Relaxed surfaces of CrRe2P12B6CaNa2 (Cm)

Miller indices refer to the conventional cell with roughly a = 5.6 Å, b = 9.7 Å, c = 13.0 Å, beta = 98.2°. A slab's termination, or an adsorbate's site, needn't be the most stable one. Unless it was free, the lattice is the bulk crystal's, which may come from another functional.

A (001) slab (12 B, 2 Ca, 2 Cr, 4 Na, 24 P and 4 Re atoms), relaxed in r2SCAN with the first 18 atoms held:
48
Lattice="5.5941 0 0 -0.0004 9.689 0 0 0 27.6874" pbc="T T F"
P 3.79 0 12.391
P 0.902 1.563 12.393
P 3.699 3.282 12.391
P 0.992 4.844 12.391
P 3.699 6.408 12.393
P 0.902 8.126 12.391
Cr 0 0 13.841
Re 2.798 1.615 13.841
Re 5.593 3.23 13.841
Cr 2.797 4.844 13.841
Re 0 6.459 13.841
Re 2.796 8.075 13.841
P 0.903 1.564 15.29
P 3.698 3.282 15.291
P 0.993 4.843 15.291
P 3.7 6.409 15.29
P 0.9 8.127 15.291
P 3.79 9.688 15.291
Na 4.55 1.319 7.666
Na 1.765 3.323 7.711
Ca 3.806 6.585 7.782
P 0.009 9.661 9.723
P 2.777 1.615 9.774
P 5.569 3.218 9.772
P 2.803 4.855 9.773
P 0.033 6.454 9.786
P 2.793 8.103 9.786
B 3.749 0.01 10.415
B 0.914 1.595 10.41
B 3.717 3.233 10.414
B 0.933 4.831 10.407
B 0.932 8.078 10.414
B 3.739 6.473 10.455
B 0.922 1.612 17.25
B 3.698 3.22 17.258
B 0.926 4.85 17.266
B 3.742 6.462 17.266
B 0.937 8.098 17.263
B 3.755 9.667 17.278
P 2.801 1.572 17.886
P 5.547 3.234 17.876
P 2.793 4.847 17.906
P 0.025 6.47 17.916
P 2.81 8.071 17.925
P 0.001 0.026 17.963
Ca 1.78 3.099 19.821
Na 3.828 6.347 20.009
Na 1.025 8.345 20.036

A (010) slab (18 B, 3 Ca, 3 Cr, 6 Na, 36 P and 6 Re atoms), relaxed in r2SCAN:
72
Lattice="5.5939 0 0 -1.8569 12.6604 0 0 0 27.9492" pbc="T T F"
Na 1.795 6.421 6.856
P 0.072 4.002 7.401
P 3.746 8.639 7.413
P 3.77 1.381 7.619
P 1.913 11.305 7.628
Re 0.09 0.011 7.693
B 4.006 3.248 7.95
B 2.122 9.445 7.953
Ca 4.622 6.277 8.866
B 0.906 3.455 9.146
P 2.753 4.137 9.114
P 0.893 8.517 9.097
B -0.96 9.216 9.137
Cr 2.68 0.004 9.218
P 0.987 1.515 9.199
P -0.87 11.148 9.185
P 3.658 1.466 10.699
Na 1.84 6.338 10.652
P 3.716 8.544 10.748
B 1.852 9.208 10.745
P 1.799 11.186 10.692
Re 3.697 12.655 10.727
B 3.715 3.445 10.752
P -0.018 4.101 10.762
Na 4.635 6.327 12.298
P 0.887 1.43 12.407
B 0.904 3.404 12.372
P 2.765 4.086 12.366
P 0.906 8.563 12.362
B -0.956 9.244 12.364
P -0.97 11.216 12.403
Re 0.95 12.654 12.373
P 3.781 1.459 13.975
B 3.712 3.416 13.975
P -0.029 4.099 13.975
Ca 1.837 6.333 13.975
P 3.722 8.547 13.975
B 1.86 9.241 13.975
P 1.925 11.188 13.975
Cr 3.706 12.652 13.975
P 0.887 1.43 15.542
P -0.97 11.216 15.546
B 0.904 3.404 15.577
P 2.765 4.086 15.583
P 0.906 8.563 15.587
B -0.956 9.244 15.586
Re 0.95 12.654 15.576
Na 4.635 6.327 15.652
B 3.715 3.445 17.197
P -0.018 4.101 17.188
P 3.716 8.544 17.201
B 1.852 9.208 17.204
Re 3.697 12.655 17.222
P 3.658 1.466 17.251
Na 1.84 6.338 17.297
P 1.799 11.186 17.257
Cr 2.68 0.004 18.731
P 0.987 1.515 18.75
B 0.906 3.455 18.804
P 2.753 4.137 18.836
B -0.96 9.216 18.812
P -0.87 11.148 18.765
P 0.893 8.517 18.852
Ca 4.622 6.277 19.083
B 4.006 3.248 19.999
B 2.122 9.445 19.997
Re 0.09 0.011 20.256
P 3.77 1.381 20.33
P 1.913 11.305 20.321
P 0.072 4.002 20.548
P 3.746 8.639 20.536
Na 1.795 6.421 21.093

A (001) slab (6 B, 1 Ca, 1 Cr, 2 Na, 12 P and 2 Re atoms), relaxed in r2SCAN with the first 6 atoms held:
24
Lattice="5.5939 0 0 -2.7969 4.8447 0 0 0 25.4541" pbc="T T F"
P 3.789 0 12.393
P 0.903 1.563 12.391
P -1.894 3.282 12.391
Cr 0 0 13.841
Re 2.797 1.616 13.841
Re 0 3.229 13.841
Na 0.926 1.617 7.361
Na 3.723 3.227 7.361
Ca 3.719 0 7.68
P 0.02 0 9.738
P 2.789 1.63 9.767
P -0.008 3.215 9.767
B 3.737 0 10.44
B 0.93 1.609 10.434
B -1.867 3.236 10.434
P 3.79 0 15.289
P 0.902 1.562 15.291
P -1.895 3.283 15.291
B 3.742 0 17.311
B 0.926 1.604 17.312
B -1.871 3.241 17.312
P 2.797 1.615 17.825
P 0 3.23 17.825
P 0 0 17.913

A (101) slab (30 B, 5 Ca, 5 Cr, 10 Na, 60 P and 10 Re atoms), relaxed in r2SCAN with the first 45 atoms held:
120
Lattice="9.6894 0 0 0 14.6901 0 0 0 27.1791" pbc="T T F"
B 1.609 11.281 12.331
B 4.845 11.281 12.343
B 8.081 11.281 12.331
P 0 2.164 12.438
P 3.283 2.209 12.362
P 6.406 2.209 12.362
P 1.62 4.928 12.918
P 8.069 4.928 12.918
P 4.845 4.957 12.924
Re 3.229 -0.001 13.259
Re 6.46 -0.001 13.259
Ca 0 7.343 13.259
Na 3.225 7.349 13.263
Na 6.465 7.349 13.263
P 1.563 12.982 13.302
P 8.127 12.982 13.302
Cr 0 14.689 13.259
B 0 3.883 13.385
B 3.24 3.886 13.381
B 6.45 3.886 13.381
P 4.845 12.938 13.38
P 4.845 9.732 13.591
P 1.617 9.758 13.601
P 8.072 9.758 13.601
B 3.236 9.862 14.741
B 6.453 9.862 14.741
P 4.845 0.746 14.848
P 1.561 0.791 14.773
P 8.128 0.791 14.773
B 0 9.863 14.754
P 0 3.539 15.334
P 3.225 3.51 15.328
P 6.465 3.51 15.328
Na 1.62 5.931 15.673
Ca 4.845 5.925 15.669
Na 8.07 5.931 15.673
P 3.282 11.563 15.712
P 6.407 11.563 15.712
Re 1.616 13.271 15.67
Cr 4.845 13.27 15.67
Re 8.074 13.271 15.67
B 1.605 2.467 15.791
B 4.845 2.465 15.795
B 8.084 2.467 15.791
P 0 11.52 15.79
P 4.845 1.413 7.05
Na 3.322 10.464 7.782
Na 6.367 10.464 7.782
P 1.626 7.938 8.061
P 8.064 7.938 8.061
P 4.845 7.978 8.057
B 0.838 14.068 8.093
B 8.852 14.068 8.093
Ca 0 10.258 8.246
P 1.5 1.099 8.39
P 8.189 1.099 8.39
Cr 0 2.813 8.545
Re 3.503 2.323 8.726
Re 6.187 2.323 8.726
P 4.845 13.069 8.737
B 4.845 0.455 8.849
P 1.626 12.523 8.809
P 8.063 12.523 8.809
B 0 7.305 8.864
B 3.243 7.3 8.862
B 6.446 7.3 8.862
P 1.683 3.596 9.865
P 8.006 3.596 9.865
B 3.256 12.744 9.911
B 6.434 12.744 9.911
B 0 12.588 9.988
P 4.845 3.548 10.121
P 0 6.31 10.489
P 3.233 6.332 10.489
P 6.456 6.332 10.489
Re 1.599 1.403 10.844
Re 8.091 1.403 10.844
Na 1.639 8.821 10.791
Na 8.05 8.821 10.791
Ca 4.845 8.897 10.792
Cr 4.845 1.38 10.888
B 1.627 5.279 10.939
B 8.062 5.279 10.939
P 3.239 14.404 10.917
P 6.45 14.404 10.917
B 4.845 5.311 10.976
P 0 14.322 10.988
P 0 11.078 11.21
P 3.24 11.2 11.161
P 6.45 11.2 11.161
P 0 8.293 16.044
P 3.235 8.361 16.006
P 6.455 8.361 16.006
B 1.65 8.327 17.192
B 8.039 8.327 17.192
B 4.845 8.367 17.176
P 3.278 14.03 17.205
P 6.411 14.03 17.205
P 0 13.977 17.304
B 0 1.093 17.804
B 3.234 1.119 17.803
B 6.456 1.119 17.803
P 1.604 2.151 17.813
P 4.845 2.154 17.838
P 8.085 2.151 17.813
P 1.561 10.156 18.016
P 8.129 10.156 18.016
Cr 0 11.746 18.016
Re 3.22 11.794 18.043
Re 6.469 11.794 18.043
P 4.845 10.156 18.053
Ca 0 4.799 18.291
P 2.005 6.825 18.398
P 7.684 6.825 18.398
P 4.845 6.869 18.444
Na 3.317 4.453 18.624
Na 6.372 4.453 18.624
P 1.55 11.535 19.754
P 8.139 11.535 19.754
P 4.845 11.616 19.806

A (110) slab (18 B, 3 Ca, 3 Cr, 6 Na, 36 P and 6 Re atoms), relaxed in r2SCAN with the first 29 atoms held:
72
Lattice="5.5941 0 0 -0.9284 12.7621 0 0 0 29.254" pbc="T T F"
P 0.876 11.323 11.95
Cr -0.928 12.761 12.132
P 1.803 1.437 12.316
B 1.855 3.383 12.565
P -0.004 4.07 12.643
Na 3.727 6.284 12.937
P 1.87 8.514 13.218
B 3.737 9.177 13.298
P 3.764 11.126 13.5
Re 1.869 12.558 13.733
P 4.693 1.24 13.865
B 4.669 3.181 14.157
P 2.803 3.838 14.247
Ca 0.934 6.074 14.535
P 4.662 8.31 14.822
B 0.94 8.979 14.913
P 0.966 10.911 15.205
Re 4.665 12.354 15.336
P 1.894 1.023 15.569
B 1.866 2.976 15.768
P -0.003 3.634 15.854
Na 3.736 5.878 16.136
P 1.87 8.079 16.424
B 3.726 8.77 16.508
P 3.673 10.712 16.755
Cr 1.869 12.15 16.938
P 4.6 0.827 17.122
B 4.652 2.772 17.371
P 2.793 3.46 17.449
Na 1.037 7.178 7.46
P 2.663 4.726 7.772
P 3.944 1.773 7.996
B 4.182 3.719 8.208
P 4.633 9.155 8.314
P 0.92 11.758 8.708
B 0.675 9.905 8.902
P 1.892 1.854 8.995
Re -0.035 0.486 9.117
B 1.803 3.784 9.326
P -0.045 4.43 9.381
Ca 3.776 6.698 9.507
P 1.89 8.89 9.997
B 3.757 9.55 10.085
P 3.78 11.479 10.378
Re 2.861 0.175 10.549
P 4.683 1.684 10.881
B 4.618 3.638 10.983
P 2.745 4.256 11.036
Na 0.937 6.488 11.203
P 4.661 8.67 11.614
B 0.924 9.354 11.703
Na 0.955 5.669 17.83
P 4.654 7.862 18.009
B 0.923 8.535 18.099
P 0.977 10.511 18.276
Re 4.669 11.939 18.544
P 1.9 0.614 18.716
B 1.88 2.57 18.988
P 0.047 3.284 19.064
Ca 3.783 5.417 19.562
P 1.847 7.68 19.676
B 3.736 8.277 19.714
P 3.706 10.199 19.878
Re 1.904 11.66 20.093
B 4.373 2.399 20.195
P 4.58 0.509 20.371
P 2.703 3.079 20.765
B 0.662 8.414 21.03
Cr 4.751 11.51 21.252
P 4.609 7.542 21.38
Na 1.021 5.329 21.618
P 0.963 10.224 21.662
